Relaxed structures: P63/mmc NiSb(10-11) on P63/mmc Sr(0001)

6 cells of NiSb(10-11) on 9 of Sr(0001), with [1-543] along [5-4-10]; the film is strained by +2.7% and −3.6% in the plane and +0.5% along its normal. The learned potential PET-MAD placed the film on the substrate, for up to three pairs of terminations. DFT then relaxed up to 6 Å on each side of the interface, with the rest of the substrate held and the rest of the film rigid, and the same atoms of each slab alone.

The interface (60 Ni, 60 Sb and 36 Sr atoms), relaxed in r2SCAN+rVV10:
156
Lattice="-2.1377 11.1079 0 -12.8263 0 0 0 0 38.4" pbc="T T F"
Sr -12.817 2.471 6.652
Sr -8.542 2.471 6.652
Sr -4.266 2.471 6.652
Sr -10.68 6.174 6.652
Sr -6.404 6.174 6.652
Sr -2.129 6.174 6.652
Sr -12.817 9.877 6.652
Sr -8.542 9.877 6.652
Sr -4.266 9.877 6.652
Sr -10.681 1.243 10.1
Sr -6.405 1.243 10.1
Sr -2.13 1.243 10.1
Sr -12.818 4.946 10.1
Sr -8.543 4.946 10.1
Sr -4.267 4.946 10.1
Sr -10.681 8.648 10.1
Sr -6.405 8.648 10.1
Sr -2.13 8.648 10.1
Sr -4.259 2.429 13.579
Sr -12.817 2.507 13.625
Sr -2.166 6.175 13.596
Sr -8.583 9.838 13.617
Sr -12.906 9.927 13.627
Sr -4.309 9.908 13.611
Sr -8.524 2.515 13.687
Sr -10.696 6.174 13.663
Sr -6.394 6.209 13.671
Sr -11.048 8.701 17.134
Sr -6.3 0.98 17.197
Sr -1.954 1.268 17.239
Sr -4.358 4.577 17.249
Sr -13.004 4.993 17.204
Sr -2.404 8.416 17.307
Sr -6.304 8.811 17.315
Sr -10.567 1.566 17.355
Sr -8.468 5.328 17.404
Ni -11.333 6.537 19.044
Ni -5.067 6.644 19.029
Ni -12.814 2.799 19.052
Ni -6.502 3.039 19.087
Ni -3.662 10.223 19.113
Ni -9.981 10.372 19.13
Sb -2.225 3.507 19.78
Sb -5.88 10.948 19.81
Sb -13.556 7.164 19.879
Sb -8.724 3.398 19.99
Sb -7.268 7.176 19.991
Sb -12.221 10.806 19.966
Ni -4.415 2.225 20.127
Ni -2.956 5.869 20.131
Ni -7.985 9.596 20.232
Ni -10.865 2.075 20.343
Ni -9.421 5.819 20.322
Ni -14.401 9.496 20.252
Sb -0.239 0.771 20.388
Sb -11.629 4.497 20.403
Sb -10.193 8.257 20.421
Sb -6.653 0.944 20.483
Sb -5.218 4.618 20.468
Sb -3.809 8.205 20.457
Ni -2.438 1.488 21.518
Ni -7.429 5.177 21.634
Ni -1.012 5.164 21.562
Ni -12.417 8.86 21.637
Ni -5.997 8.914 21.572
Ni -8.869 1.469 21.68
Sb -4.574 2.158 22.782
Sb -3.154 5.85 22.791
Sb -14.587 9.545 22.835
Sb -8.16 9.56 22.816
Sb -11.042 2.136 22.878
Sb -9.601 5.84 22.864
Ni -0.493 0.813 23.037
Ni -11.884 4.515 23.046
Ni -5.435 4.548 23.043
Ni -10.433 8.227 23.044
Ni -4.043 8.227 23.05
Ni -6.857 0.848 23.052
Sb -1.322 3.202 23.207
Sb -12.708 6.895 23.235
Sb -6.292 6.933 23.248
Sb -4.881 10.63 23.213
Sb -7.702 3.223 23.269
Sb -11.271 10.604 23.259
Ni -11.303 0.174 24.45
Ni -4.889 0.174 24.45
Ni -9.877 3.876 24.45
Ni -3.464 3.876 24.45
Ni -8.452 7.579 24.45
Ni -2.039 7.579 24.45
Sb -7.057 0.853 25.639
Sb -0.644 0.853 25.639
Sb -12.045 4.555 25.639
Sb -5.632 4.555 25.639
Sb -10.62 8.258 25.639
Sb -4.207 8.258 25.639
Ni -7.9 3.234 25.869
Ni -1.487 3.234 25.869
Ni -12.888 6.937 25.869
Ni -6.475 6.937 25.869
Ni -11.463 10.639 25.869
Ni -5.05 10.639 25.869
Sb -10.17 1.912 26.097
Sb -3.757 1.912 26.097
Sb -8.745 5.615 26.097
Sb -2.332 5.615 26.097
Sb -13.733 9.317 26.097
Sb -7.32 9.317 26.097
Ni -12.345 2.584 27.262
Ni -5.932 2.584 27.262
Ni -10.92 6.287 27.262
Ni -4.507 6.287 27.262
Ni -9.495 9.99 27.262
Ni -3.081 9.99 27.262
Sb -8.086 3.258 28.506
Sb -1.673 3.258 28.506
Sb -13.074 6.96 28.506
Sb -6.661 6.96 28.506
Sb -11.649 10.663 28.506
Sb -5.236 10.663 28.506
Ni -10.379 1.937 28.699
Ni -3.966 1.937 28.699
Ni -8.954 5.639 28.699
Ni -2.541 5.639 28.699
Ni -13.942 9.342 28.699
Ni -7.529 9.342 28.699
Sb -12.632 0.61 28.878
Sb -6.219 0.61 28.878
Sb -11.207 4.313 28.878
Sb -4.794 4.313 28.878
Sb -9.782 8.016 28.878
Sb -3.369 8.016 28.878
Ni -8.407 1.297 30.106
Ni -1.994 1.297 30.106
Ni -13.395 5 30.106
Ni -6.982 5 30.106
Ni -11.97 8.702 30.106
Ni -5.557 8.702 30.106
Ni -12.786 0.567 31.325
Ni -6.373 0.567 31.325
Sb -10.63 1.873 31.338
Sb -4.216 1.873 31.338
Ni -11.361 4.269 31.325
Ni -4.948 4.269 31.325
Sb -9.204 5.576 31.338
Sb -2.791 5.576 31.338
Ni -9.936 7.972 31.325
Ni -3.523 7.972 31.325
Sb -14.192 9.279 31.338
Sb -7.779 9.279 31.338
Sb -7.165 2.986 31.786
Sb -0.752 2.986 31.786
Sb -12.153 6.689 31.786
Sb -5.74 6.689 31.786
Sb -10.728 10.392 31.786
Sb -4.315 10.392 31.786

The strained slab of P63/mmc NiSb(10-11) alone (60 Ni and 60 Sb atoms), relaxed in r2SCAN+rVV10:
120
Lattice="-2.1377 11.1079 0 -12.8263 0 0 0 0 25.92" pbc="T T F"
Ni -12.885 2.905 6.627
Ni -6.472 2.905 6.626
Ni -11.46 6.607 6.627
Ni -5.047 6.608 6.627
Ni -10.035 10.31 6.627
Ni -3.622 10.31 6.627
Sb -8.705 3.495 7.361
Sb -2.292 3.495 7.361
Sb -13.693 7.197 7.361
Sb -7.28 7.198 7.361
Sb -12.268 10.9 7.361
Sb -5.855 10.9 7.362
Ni -10.863 2.162 7.846
Ni -4.449 2.162 7.846
Ni -9.438 5.865 7.846
Ni -3.024 5.864 7.846
Ni -14.425 9.567 7.846
Ni -8.012 9.567 7.846
Sb -6.677 0.865 7.912
Sb -0.264 0.865 7.911
Sb -11.665 4.567 7.912
Sb -5.252 4.568 7.911
Sb -10.24 8.27 7.912
Sb -3.827 8.27 7.912
Ni -8.868 1.523 9.125
Ni -2.455 1.523 9.125
Ni -7.443 5.226 9.125
Ni -1.03 5.226 9.125
Ni -12.431 8.929 9.125
Ni -6.018 8.928 9.125
Sb -11.031 2.164 10.36
Sb -4.618 2.164 10.36
Sb -9.606 5.867 10.36
Sb -3.193 5.867 10.36
Sb -14.594 9.569 10.36
Sb -8.181 9.569 10.36
Ni -6.888 0.85 10.525
Ni -0.475 0.85 10.525
Ni -11.876 4.553 10.525
Ni -5.463 4.553 10.525
Ni -10.451 8.255 10.525
Ni -4.038 8.255 10.525
Sb -7.734 3.243 10.72
Sb -1.321 3.243 10.72
Sb -12.722 6.945 10.72
Sb -6.309 6.945 10.72
Sb -11.297 10.648 10.72
Sb -4.883 10.648 10.72
Ni -11.325 0.19 11.949
Ni -4.912 0.19 11.949
Ni -9.9 3.893 11.949
Ni -3.487 3.893 11.949
Ni -8.475 7.596 11.949
Ni -2.062 7.596 11.949
Sb -7.08 0.869 13.138
Sb -0.667 0.869 13.138
Sb -12.068 4.572 13.138
Sb -5.655 4.572 13.138
Sb -10.643 8.274 13.138
Sb -4.23 8.274 13.138
Ni -7.923 3.25 13.368
Ni -1.51 3.25 13.368
Ni -12.911 6.953 13.368
Ni -6.498 6.953 13.368
Ni -11.486 10.656 13.368
Ni -5.072 10.656 13.368
Sb -10.193 1.929 13.596
Sb -3.78 1.929 13.596
Sb -8.768 5.631 13.596
Sb -2.355 5.631 13.596
Sb -13.756 9.334 13.596
Sb -7.343 9.334 13.596
Ni -12.368 2.601 14.761
Ni -5.955 2.601 14.761
Ni -10.943 6.304 14.761
Ni -4.529 6.304 14.761
Ni -9.518 10.006 14.761
Ni -3.104 10.006 14.761
Sb -8.109 3.274 16.005
Sb -1.696 3.274 16.005
Sb -13.097 6.977 16.005
Sb -6.684 6.977 16.005
Sb -11.672 10.68 16.005
Sb -5.258 10.68 16.005
Ni -10.402 1.953 16.198
Ni -3.989 1.953 16.198
Ni -8.977 5.656 16.198
Ni -2.564 5.656 16.198
Ni -13.965 9.358 16.198
Ni -7.552 9.358 16.198
Sb -12.655 0.627 16.377
Sb -6.242 0.627 16.377
Sb -11.23 4.33 16.377
Sb -4.817 4.33 16.377
Sb -9.805 8.032 16.377
Sb -3.392 8.032 16.377
Ni -8.43 1.314 17.605
Ni -2.017 1.314 17.605
Ni -13.418 5.016 17.605
Ni -7.005 5.016 17.605
Ni -11.993 8.719 17.605
Ni -5.58 8.719 17.605
Ni -12.809 0.583 18.825
Ni -6.396 0.583 18.825
Sb -10.652 1.89 18.837
Sb -4.239 1.89 18.837
Ni -11.384 4.286 18.825
Ni -4.971 4.286 18.825
Sb -9.227 5.593 18.837
Sb -2.814 5.593 18.837
Ni -9.959 7.989 18.825
Ni -3.545 7.989 18.825
Sb -14.215 9.295 18.837
Sb -7.802 9.295 18.837
Sb -7.188 3.003 19.285
Sb -0.775 3.003 19.285
Sb -12.176 6.706 19.285
Sb -5.763 6.706 19.285
Sb -10.751 10.408 19.285
Sb -4.338 10.408 19.285

The interface (60 Ni, 60 Sb and 36 Sr atoms), relaxed in r2SCAN+rVV10:
156
Lattice="-2.1377 11.1079 0 -12.8263 0 0 0 0 40.32" pbc="T T F"
Sr -12.817 2.471 7.385
Sr -8.542 2.471 7.385
Sr -4.266 2.471 7.385
Sr -10.68 6.174 7.385
Sr -6.404 6.174 7.385
Sr -2.129 6.174 7.385
Sr -12.817 9.877 7.385
Sr -8.542 9.877 7.385
Sr -4.266 9.877 7.385
Sr -10.681 1.243 10.833
Sr -6.405 1.243 10.833
Sr -2.13 1.243 10.833
Sr -12.818 4.946 10.833
Sr -8.543 4.946 10.833
Sr -4.267 4.946 10.833
Sr -10.681 8.648 10.833
Sr -6.405 8.648 10.833
Sr -2.13 8.648 10.833
Sr -12.804 2.367 14.306
Sr -10.706 6.116 14.326
Sr -12.912 9.854 14.317
Sr -8.535 2.473 14.357
Sr -4.21 2.495 14.371
Sr -6.449 6.144 14.418
Sr -2.107 6.169 14.371
Sr -4.378 9.781 14.355
Sr -8.658 9.907 14.402
Sr -2.114 0.889 17.855
Sr -10.497 1.179 17.943
Sr -13.067 4.447 17.878
Sr -11.217 8.224 17.9
Sr -6.999 8.734 17.938
Sr -6.017 1.752 18.04
Sr -8.76 4.957 17.955
Sr -2.237 8.823 18.022
Sr -4.231 5.468 18.067
Sb -13.057 6.501 20.301
Sb -5.148 10.021 20.346
Sb -8.102 2.661 20.391
Sb -1.645 2.732 20.366
Sb -6.61 6.33 20.36
Sb -11.611 10.176 20.397
Sb -12.456 0.096 20.517
Sb -10.991 3.789 20.512
Sb -9.523 7.43 20.609
Ni -3.825 1.299 20.673
Sb -4.584 3.67 20.702
Ni -2.399 5.082 20.698
Sb -8.149 11.055 20.715
Sb -3.162 7.445 20.76
Ni -7.363 8.715 20.837
Ni -13.794 8.841 20.78
Ni -10.286 1.409 20.875
Ni -8.813 5.054 20.863
Ni -1.727 0.642 21.933
Ni -13.114 4.381 21.91
Ni -11.696 8.065 21.943
Ni -8.168 0.649 22.025
Ni -6.738 4.327 22.015
Ni -5.311 8.038 22.031
Sb -3.902 1.278 23.196
Sb -2.464 4.998 23.208
Sb -13.872 8.704 23.249
Sb -10.329 1.291 23.317
Ni -11.16 3.669 23.338
Sb -8.896 4.987 23.309
Ni -9.722 7.369 23.346
Sb -7.465 8.688 23.302
Ni -4.727 3.664 23.366
Ni -3.312 7.376 23.399
Ni -14.727 11.081 23.366
Ni -8.295 11.068 23.37
Sb -7.007 2.352 23.624
Sb -0.603 2.373 23.57
Sb -5.584 6.046 23.624
Sb -12 6.067 23.572
Sb -10.579 9.754 23.611
Sb -4.155 9.779 23.606
Ni -2.765 3.026 24.828
Ni -1.338 6.725 24.835
Ni -9.2 3.021 24.862
Ni -7.769 6.721 24.865
Ni -12.76 10.422 24.855
Ni -6.328 10.443 24.851
Sb -11.354 3.692 26.003
Sb -4.941 3.692 26.003
Sb -9.929 7.394 26.003
Sb -3.516 7.394 26.003
Sb -14.917 11.097 26.003
Sb -8.504 11.097 26.003
Ni -7.209 2.37 26.233
Ni -0.796 2.37 26.233
Ni -12.197 6.073 26.233
Ni -5.784 6.073 26.233
Ni -10.772 9.775 26.233
Ni -4.359 9.775 26.233
Sb -9.479 1.048 26.462
Sb -3.066 1.048 26.462
Sb -8.054 4.751 26.462
Sb -1.641 4.751 26.462
Sb -13.042 8.454 26.462
Sb -6.629 8.454 26.462
Ni -11.646 1.729 27.653
Ni -5.232 1.729 27.653
Ni -10.22 5.431 27.653
Ni -3.807 5.431 27.653
Ni -8.795 9.134 27.653
Ni -2.382 9.134 27.653
Sb -7.398 2.39 28.855
Sb -0.985 2.39 28.855
Sb -12.386 6.092 28.855
Sb -5.973 6.092 28.855
Sb -10.961 9.795 28.855
Sb -4.548 9.795 28.855
Ni -9.669 1.072 29.065
Ni -3.255 1.072 29.065
Ni -8.243 4.775 29.065
Ni -1.83 4.775 29.065
Ni -13.231 8.477 29.065
Ni -6.818 8.477 29.065
Sb -10.523 3.456 29.238
Sb -4.11 3.456 29.238
Sb -9.098 7.159 29.238
Sb -2.685 7.159 29.238
Sb -14.086 10.861 29.238
Sb -7.673 10.861 29.238
Ni -7.7 0.415 30.462
Ni -1.287 0.415 30.462
Ni -12.688 4.118 30.462
Ni -6.275 4.118 30.462
Ni -11.263 7.821 30.462
Ni -4.85 7.821 30.462
Sb -9.898 1.062 31.676
Sb -3.485 1.062 31.676
Sb -8.473 4.765 31.676
Sb -2.06 4.765 31.676
Sb -13.461 8.467 31.676
Sb -7.048 8.467 31.676
Ni -10.707 3.462 31.757
Ni -4.294 3.462 31.757
Ni -9.282 7.164 31.757
Ni -2.868 7.164 31.757
Ni -14.27 10.867 31.757
Ni -7.856 10.867 31.757
Sb -12.863 2.127 32.209
Sb -6.449 2.127 32.209
Sb -11.438 5.83 32.209
Sb -5.024 5.83 32.209
Sb -10.012 9.532 32.209
Sb -3.599 9.532 32.209
Ni -8.663 2.724 32.966
Ni -2.25 2.724 32.966
Ni -13.651 6.427 32.966
Ni -7.238 6.427 32.966
Ni -12.226 10.129 32.966
Ni -5.813 10.129 32.966

The strained slab of P63/mmc NiSb(10-11) alone (60 Ni and 60 Sb atoms), relaxed in r2SCAN+rVV10:
120
Lattice="-2.1377 11.1079 0 -12.8263 0 0 0 0 25.92" pbc="T T F"
Sb -8.036 2.671 6.628
Sb -1.623 2.671 6.628
Sb -13.024 6.374 6.628
Sb -6.611 6.374 6.628
Sb -11.599 10.077 6.627
Sb -5.186 10.077 6.628
Sb -12.393 0.049 7.083
Sb -5.98 0.049 7.083
Ni -10.241 1.368 7.098
Ni -3.828 1.368 7.098
Sb -10.968 3.751 7.083
Sb -4.554 3.751 7.083
Ni -8.816 5.071 7.098
Ni -2.402 5.071 7.098
Sb -9.542 7.454 7.083
Sb -3.129 7.454 7.083
Ni -13.804 8.773 7.098
Ni -7.39 8.774 7.098
Ni -8.172 0.656 8.279
Ni -1.759 0.656 8.279
Ni -13.16 4.359 8.279
Ni -6.747 4.359 8.279
Ni -11.735 8.062 8.279
Ni -5.322 8.062 8.279
Sb -10.347 1.323 9.546
Sb -3.933 1.323 9.546
Sb -8.921 5.025 9.546
Sb -2.508 5.026 9.546
Sb -13.91 8.728 9.546
Sb -7.496 8.728 9.546
Ni -12.597 0.002 9.724
Ni -6.184 0.002 9.724
Ni -11.172 3.705 9.724
Ni -4.759 3.705 9.724
Ni -9.747 7.408 9.724
Ni -3.334 7.408 9.724
Sb -7.055 2.388 9.886
Sb -0.642 2.388 9.886
Sb -12.043 6.091 9.886
Sb -5.63 6.091 9.886
Sb -10.618 9.793 9.886
Sb -4.205 9.793 9.886
Ni -9.199 3.053 11.171
Ni -2.786 3.053 11.172
Ni -7.774 6.755 11.171
Ni -1.361 6.755 11.171
Ni -12.762 10.458 11.171
Ni -6.349 10.458 11.171
Sb -12.811 0.02 12.323
Sb -6.398 0.02 12.323
Sb -11.386 3.722 12.323
Sb -4.973 3.722 12.323
Sb -9.961 7.425 12.323
Sb -3.548 7.425 12.323
Ni -7.241 2.401 12.553
Ni -0.827 2.401 12.553
Ni -12.229 6.104 12.553
Ni -5.815 6.104 12.553
Ni -10.803 9.806 12.553
Ni -4.39 9.806 12.553
Sb -9.511 1.079 12.782
Sb -3.098 1.079 12.782
Sb -8.086 4.782 12.782
Sb -1.672 4.782 12.782
Sb -13.074 8.485 12.782
Sb -6.66 8.485 12.782
Ni -11.677 1.759 13.973
Ni -5.264 1.759 13.973
Ni -10.252 5.462 13.973
Ni -3.839 5.462 13.973
Ni -8.827 9.165 13.973
Ni -2.414 9.165 13.973
Sb -7.429 2.421 15.175
Sb -1.016 2.421 15.175
Sb -12.418 6.123 15.175
Sb -6.004 6.123 15.175
Sb -10.992 9.826 15.175
Sb -4.579 9.826 15.175
Ni -9.7 1.103 15.385
Ni -3.287 1.103 15.385
Ni -8.275 4.805 15.385
Ni -1.862 4.805 15.385
Ni -13.263 8.508 15.385
Ni -6.85 8.508 15.385
Sb -10.555 3.487 15.558
Sb -4.142 3.487 15.558
Sb -9.13 7.189 15.558
Sb -2.717 7.189 15.558
Sb -14.118 10.892 15.558
Sb -7.705 10.892 15.558
Ni -7.732 0.446 16.781
Ni -1.319 0.446 16.781
Ni -12.72 4.149 16.781
Ni -6.307 4.149 16.781
Ni -11.295 7.851 16.781
Ni -4.881 7.851 16.781
Sb -9.93 1.093 17.995
Sb -3.517 1.093 17.995
Sb -8.505 4.795 17.995
Sb -2.091 4.795 17.995
Sb -13.493 8.498 17.995
Sb -7.08 8.498 17.995
Ni -10.738 3.493 18.077
Ni -4.325 3.493 18.077
Ni -9.313 7.195 18.077
Ni -2.9 7.195 18.077
Ni -14.301 10.898 18.077
Ni -7.888 10.898 18.077
Sb -12.894 2.158 18.528
Sb -6.481 2.158 18.528
Sb -11.469 5.861 18.528
Sb -5.056 5.861 18.528
Sb -10.044 9.563 18.528
Sb -3.631 9.563 18.528
Ni -8.695 2.755 19.286
Ni -2.282 2.755 19.286
Ni -13.683 6.458 19.286
Ni -7.27 6.458 19.286
Ni -12.258 10.16 19.286
Ni -5.844 10.16 19.286
